Relaxed structures: Rb6O2ClBr

In Rb6O2ClBr, every Rb atom was replaced by Na, Ag or Cs. Each began in the structure of Rb6O2ClBr, and the atoms and the lattice relaxed within its symmetry.

Rb6O2ClBr (Cmmm), relaxed in PBEsol (VASP):
{"group": "Cmmm", "cell": {"a": 10.598, "b": 10.62, "c": 5.558}, "sites": [["Br", "2a", 0, 0, 0], ["Cl", "2b", 0, 0.5, 0], ["O", "4f", 0.25, 0.25, 0.5], ["Rb", "4e", 0.25, 0.25, 0], ["Rb", "4h", 0.1847, 0.5, 0.5], ["Rb", "4j", 0, 0.1901, 0.5]]}

Rb6O2ClBr (Cmmm), relaxed in WC (SIESTA):
{"group": "Cmmm", "cell": {"a": 10.59, "b": 10.618, "c": 5.56}, "sites": [["Br", "2a", 0, 0, 0], ["Cl", "2b", 0, 0.5, 0], ["O", "4f", 0.25, 0.25, 0.5], ["Rb", "4e", 0.25, 0.25, 0], ["Rb", "4h", 0.1852, 0.5, 0.5], ["Rb", "4j", 0, 0.1903, 0.5]]}

Na6O2ClBr (Cmmm), relaxed in PBEsol (VASP):
{"group": "Cmmm", "cell": {"a": 9.027, "b": 9.035, "c": 4.516}, "sites": [["Br", "2a", 0, 0, 0], ["Cl", "2b", 0, 0.5, 0], ["Na", "4e", 0.25, 0.25, 0], ["Na", "4h", 0.241, 0.5, 0.5], ["Na", "4j", 0, 0.2461, 0.5], ["O", "4f", 0.25, 0.25, 0.5]]}

Na6O2ClBr (Cmmm), relaxed in r2SCAN (VASP):
{"group": "Cmmm", "cell": {"a": 8.984, "b": 9.004, "c": 4.498}, "sites": [["Br", "2a", 0, 0, 0], ["Cl", "2b", 0, 0.5, 0], ["Na", "4e", 0.25, 0.25, 0], ["Na", "4h", 0.2338, 0.5, 0.5], ["Na", "4j", 0, 0.2369, 0.5], ["O", "4f", 0.25, 0.25, 0.5]]}

Ag6O2ClBr (Cmmm), unstable to distortion according to a learned potential, relaxed in WC (SIESTA):
{"group": "Cmmm", "cell": {"a": 8.861, "b": 8.898, "c": 4.475}, "sites": [["Ag", "4e", 0.25, 0.25, 0], ["Ag", "4h", 0.2151, 0.5, 0.5], ["Ag", "4j", 0, 0.229, 0.5], ["Br", "2a", 0, 0, 0], ["Cl", "2b", 0, 0.5, 0], ["O", "4f", 0.25, 0.25, 0.5]]}

Cs6O2ClBr (Cmmm), unstable to distortion according to a learned potential, relaxed in PBEsol (VASP):
{"group": "Cmmm", "cell": {"a": 10.954, "b": 10.965, "c": 5.945}, "sites": [["Br", "2a", 0, 0, 0], ["Cl", "2b", 0, 0.5, 0], ["Cs", "4e", 0.25, 0.25, 0], ["Cs", "4h", 0.1753, 0.5, 0.5], ["Cs", "4j", 0, 0.1797, 0.5], ["O", "4f", 0.25, 0.25, 0.5]]}

Cs6O2ClBr (Cmmm), unstable to distortion according to a learned potential, relaxed in WC (SIESTA):
{"group": "Cmmm", "cell": {"a": 10.889, "b": 10.901, "c": 5.905}, "sites": [["Br", "2a", 0, 0, 0], ["Cl", "2b", 0, 0.5, 0], ["Cs", "4e", 0.25, 0.25, 0], ["Cs", "4h", 0.1765, 0.5, 0.5], ["Cs", "4j", 0, 0.1811, 0.5], ["O", "4f", 0.25, 0.25, 0.5]]}

Cs6O2ClBr (Cmmm), held on the lattice of Rb6O2ClBr, relaxed in PBEsol (VASP):
{"group": "Cmmm", "cell": {"a": 10.598, "b": 10.62, "c": 5.558}, "sites": [["Br", "2a", 0, 0, 0], ["Cl", "2b", 0, 0.5, 0], ["Cs", "4e", 0.25, 0.25, 0], ["Cs", "4h", 0.1756, 0.5, 0.5], ["Cs", "4j", 0, 0.1813, 0.5], ["O", "4f", 0.25, 0.25, 0.5]]}

Cs6O2ClBr (Cmmm), held on the lattice of Rb6O2ClBr, relaxed in r2SCAN (VASP):
{"group": "Cmmm", "cell": {"a": 10.688, "b": 10.698, "c": 5.597}, "sites": [["Br", "2a", 0, 0, 0], ["Cl", "2b", 0, 0.5, 0], ["Cs", "4e", 0.25, 0.25, 0], ["Cs", "4h", 0.178, 0.5, 0.5], ["Cs", "4j", 0, 0.1842, 0.5], ["O", "4f", 0.25, 0.25, 0.5]]}

Cs6O2ClBr (Cmmm), held on the lattice of Rb6O2ClBr, relaxed in WC (SIESTA):
{"group": "Cmmm", "cell": {"a": 10.59, "b": 10.618, "c": 5.561}, "sites": [["Br", "2a", 0, 0, 0], ["Cl", "2b", 0, 0.5, 0], ["Cs", "4e", 0.25, 0.25, 0], ["Cs", "4h", 0.1775, 0.5, 0.5], ["Cs", "4j", 0, 0.1833, 0.5], ["O", "4f", 0.25, 0.25, 0.5]]}
